Relaxed structures: F-43m AlP(110) on C2/c NdNbO4(010)

4 cells of AlP(110) on 3 of NdNbO4(010), with [1-10] along [102]; the film is strained by +2.9% and −3.0% in the plane and +0.4% along its normal. The learned potential PET-MAD placed the film on the substrate, for up to three pairs of terminations. DFT then relaxed up to 6 Å on each side of the interface, with the rest of the substrate held and the rest of the film rigid, and the same atoms of each slab alone.

The interface (40 Al, 24 Nb, 24 Nd, 96 O and 40 P atoms), relaxed in r2SCAN+rVV10:
224
Lattice="5.5632 5.4473 0 -9.9071 5.4473 0 0 0 56" pbc="T T F"
O -5.082 4.4 7.371
O 0.075 4.4 7.371
O -6.996 6.513 7.371
O -1.84 6.513 7.371
O 3.317 6.513 7.371
O -4.675 9.848 7.371
Nd -3.667 2.729 8.247
Nd 1.49 2.729 8.247
Nd -3.26 8.176 8.247
Nb -6.042 5.454 8.506
Nb -0.885 5.454 8.506
Nb 4.272 5.454 8.506
O -0.051 1.259 9.309
O -7.274 4.194 9.307
O -2.117 4.194 9.307
O 3.04 4.194 9.307
O -4.801 6.707 9.309
O 0.356 6.706 9.309
O -4.625 4.132 10.102
O 0.532 4.132 10.102
O -7.451 6.767 10.102
O -2.295 6.767 10.102
O 2.862 6.767 10.102
O -4.218 9.579 10.102
Nb -8.618 5.45 10.877
Nb -3.461 5.45 10.877
Nb 1.696 5.45 10.877
Nd -1.085 2.727 11.21
Nd -5.835 8.175 11.21
Nd -0.678 8.175 11.21
O 0.121 0.816 12.06
O -7.455 4.633 12.062
O -2.298 4.633 12.062
O 2.859 4.633 12.062
O -4.629 6.263 12.06
O 0.528 6.263 12.06
O -2.479 1.895 13.124
O -4.849 3.552 13.124
O 0.307 3.552 13.124
O -7.229 7.342 13.124
O -2.073 7.342 13.124
O -4.443 9 13.124
Nd -6.04 5.447 14.004
Nd -0.883 5.447 14.004
Nd 4.274 5.447 14.004
Nb -3.664 2.724 14.28
Nb 1.492 2.724 14.28
Nb -3.258 8.171 14.28
O 0.352 1.416 15.097
O -2.524 4.031 15.097
O 2.633 4.031 15.097
O -4.398 6.863 15.097
O 0.758 6.863 15.097
O -2.117 9.479 15.097
O -2.226 1.416 15.83
O -5.102 4.031 15.83
O 0.055 4.031 15.83
O -6.977 6.863 15.83
O -1.82 6.863 15.83
O -4.696 9.479 15.83
Nb -1.086 2.724 16.647
Nb -5.836 8.171 16.647
Nb -0.68 8.171 16.647
Nd -8.618 5.447 16.923
Nd -3.461 5.447 16.923
Nd 1.696 5.447 16.923
O 0.099 1.895 17.803
O -2.271 3.552 17.803
O 2.886 3.552 17.803
O -4.651 7.342 17.803
O 0.506 7.342 17.803
O -1.865 9 17.803
O -4.854 4.619 18.767
O 0.302 4.619 18.767
O -7.225 6.276 18.767
O -2.068 6.276 18.767
O 3.089 6.276 18.767
O -4.448 10.066 18.767
Nd -3.664 2.724 19.648
Nd 1.492 2.724 19.648
Nd -3.258 8.171 19.648
Nb -6.04 5.447 19.924
Nb -0.883 5.447 19.924
Nb 4.274 5.447 19.924
O -0.149 1.308 20.74
O -7.18 4.14 20.74
O -2.023 4.14 20.74
O 3.134 4.14 20.74
O -4.899 6.755 20.74
O 0.258 6.755 20.74
O -4.602 4.14 21.474
O 0.555 4.14 21.474
O -7.477 6.755 21.474
O -2.321 6.755 21.474
O 2.836 6.755 21.474
O -4.195 9.587 21.474
Nb -8.618 5.447 22.29
Nb -3.461 5.447 22.29
Nb 1.696 5.447 22.29
Nd -1.086 2.724 22.566
Nd -5.836 8.171 22.566
Nd -0.68 8.171 22.566
O 0.104 0.829 23.446
O -7.433 4.619 23.446
O -2.276 4.619 23.446
O 2.881 4.619 23.446
O -4.646 6.276 23.446
O 0.511 6.276 23.446
O -2.518 1.833 24.347
O -4.875 3.586 24.387
O -2.068 7.346 24.362
O 0.271 3.486 24.475
O -4.503 8.994 24.522
O -7.216 7.39 24.607
Nd -0.855 5.436 25.258
Nd -6.077 5.453 25.328
Nd 4.236 5.44 25.356
Nb -3.672 2.707 25.495
Nb -3.259 8.086 25.56
Nb 1.468 2.793 25.72
O -2.505 4.007 26.231
O 2.421 4.28 26.34
O -4.367 6.749 26.272
O 0.634 6.974 26.362
O 0.319 1.413 26.546
O -2.266 9.509 26.464
O -2.366 1.431 27.025
O -1.929 6.894 27.011
O -5.09 4.095 27.107
O -0.005 4.037 27.201
O -7.065 7.169 27.567
O -4.944 9.401 27.616
Nb -0.746 8.214 27.805
Nb -1.192 2.687 27.898
Nd -3.377 5.397 28.042
Nd 1.529 5.604 28.259
Nd -8.701 5.511 28.41
Nb -5.927 8.241 28.68
O -2.452 3.498 28.859
O 0.071 7.21 28.996
O -4.742 6.727 29.21
O -1.738 9.113 29.151
O -0.348 1.64 29.279
O 2.726 3.935 29.559
P -0.303 4.468 30.773
P 2.425 6.923 30.915
P -4.311 8.959 30.942
Al -0.91 2.174 30.983
P -7.131 6.144 30.951
Al -1.952 9.239 30.96
Al -4.846 6.643 31.053
Al 2.005 4.628 31.18
Al -4.132 2.768 32.612
P -3.674 5.207 32.581
Al -1.306 5.564 32.608
P -0.92 7.952 32.655
P -0.148 1.178 32.98
Al -7.77 6.906 33.046
Al -4.958 9.768 33.022
P 2.712 3.728 33.145
P -3.366 1.881 34.726
P -0.589 4.613 34.715
Al -4.475 6.204 34.694
Al -1.707 8.926 34.728
Al -1.051 2.263 34.83
Al 1.725 4.979 34.846
P -6.785 5.805 34.84
P -4.014 8.566 34.805
P -0.124 1.13 36.714
Al -4.157 2.863 36.713
P 2.657 3.854 36.714
P -3.687 5.216 36.714
Al -1.375 5.587 36.713
Al -7.719 6.948 36.713
P -0.905 7.939 36.714
Al -4.938 9.672 36.713
Al -0.985 2.182 38.651
P -0.515 4.535 38.652
Al 1.797 4.906 38.651
P -6.859 5.897 38.652
Al -4.547 6.268 38.651
P 2.267 7.259 38.652
P -4.078 8.62 38.652
Al -1.766 8.991 38.651
P -0.124 1.13 40.59
Al -4.157 2.863 40.59
P 2.657 3.854 40.59
P -3.687 5.216 40.59
Al -1.375 5.587 40.59
Al -7.719 6.948 40.59
P -0.905 7.939 40.59
Al -4.938 9.672 40.59
Al -0.985 2.182 42.528
P -0.515 4.535 42.529
Al 1.797 4.906 42.528
P -6.859 5.897 42.529
Al -4.547 6.268 42.528
P 2.267 7.259 42.529
P -4.078 8.62 42.529
Al -1.766 8.991 42.528
Al -4.165 2.878 44.44
Al -1.384 5.602 44.44
Al -7.728 6.963 44.44
Al -4.946 9.687 44.44
P -0.14 1.15 44.48
P 2.642 3.873 44.48
P -3.702 5.235 44.48
P -0.921 7.959 44.48
P -0.522 4.53 46.383
P -6.867 5.892 46.383
P 2.26 7.254 46.383
P -4.085 8.616 46.383
Al -0.993 2.173 46.477
Al 1.788 4.897 46.477
Al -4.556 6.258 46.477
Al -1.774 8.982 46.477
Al -4.43 3.165 47.903
Al -1.648 5.889 47.903
Al -7.992 7.25 47.903
Al -5.211 9.974 47.903
P -0.23 1.232 48.507
P 2.552 3.956 48.507
P -3.793 5.318 48.507
P -1.011 8.042 48.507

The strained slab of F-43m AlP(110) alone (40 Al and 40 P atoms), relaxed in r2SCAN+rVV10:
80
Lattice="5.5632 5.4473 0 -9.9071 5.4473 0 0 0 32" pbc="T T F"
P -3.437 1.891 7.095
P -0.655 4.615 7.094
P -7 5.977 7.094
P -4.218 8.7 7.095
Al -1.283 2.454 7.698
Al 1.498 5.177 7.697
Al -4.846 6.539 7.698
Al -2.064 9.263 7.698
Al -4.196 2.826 9.13
Al -1.414 5.549 9.13
Al -7.759 6.911 9.13
Al -4.977 9.635 9.13
P -0.168 1.098 9.227
P 2.614 3.821 9.227
P -3.73 5.184 9.227
P -0.949 7.907 9.227
P -0.571 4.532 11.133
P -6.915 5.894 11.133
P 2.211 7.255 11.133
P -4.133 8.617 11.133
Al -1.029 2.17 11.174
Al 1.753 4.894 11.174
Al -4.592 6.256 11.174
Al -1.81 8.98 11.174
P -0.164 1.107 13.094
Al -4.196 2.84 13.093
P 2.618 3.831 13.094
P -3.727 5.193 13.094
Al -1.415 5.563 13.093
Al -7.759 6.925 13.093
P -0.945 7.916 13.094
Al -4.977 9.649 13.093
Al -1.024 2.159 15.032
P -0.554 4.512 15.032
Al 1.758 4.882 15.032
P -6.899 5.873 15.032
Al -4.587 6.244 15.032
P 2.227 7.235 15.032
P -4.117 8.597 15.032
Al -1.805 8.968 15.032
P -0.164 1.107 16.971
Al -4.196 2.84 16.97
P 2.618 3.831 16.971
P -3.727 5.193 16.971
Al -1.415 5.563 16.97
Al -7.759 6.925 16.97
P -0.945 7.916 16.971
Al -4.977 9.649 16.97
Al -1.024 2.159 18.909
P -0.554 4.512 18.909
Al 1.758 4.882 18.909
P -6.899 5.873 18.909
Al -4.587 6.244 18.909
P 2.227 7.235 18.909
P -4.117 8.597 18.909
Al -1.805 8.968 18.909
Al -4.205 2.855 20.821
Al -1.423 5.578 20.821
Al -7.767 6.94 20.821
Al -4.986 9.664 20.821
P -0.179 1.126 20.86
P 2.602 3.85 20.86
P -3.742 5.212 20.86
P -0.96 7.935 20.86
P -0.562 4.507 22.763
P -6.906 5.869 22.763
P 2.22 7.23 22.763
P -4.125 8.592 22.763
Al -1.033 2.15 22.857
Al 1.749 4.873 22.857
Al -4.596 6.235 22.857
Al -1.814 8.959 22.857
Al -4.469 3.142 24.284
Al -1.688 5.865 24.284
Al -8.032 7.227 24.284
Al -5.25 9.951 24.284
P -0.269 1.209 24.888
P 2.512 3.933 24.888
P -3.832 5.295 24.888
P -1.051 8.018 24.888
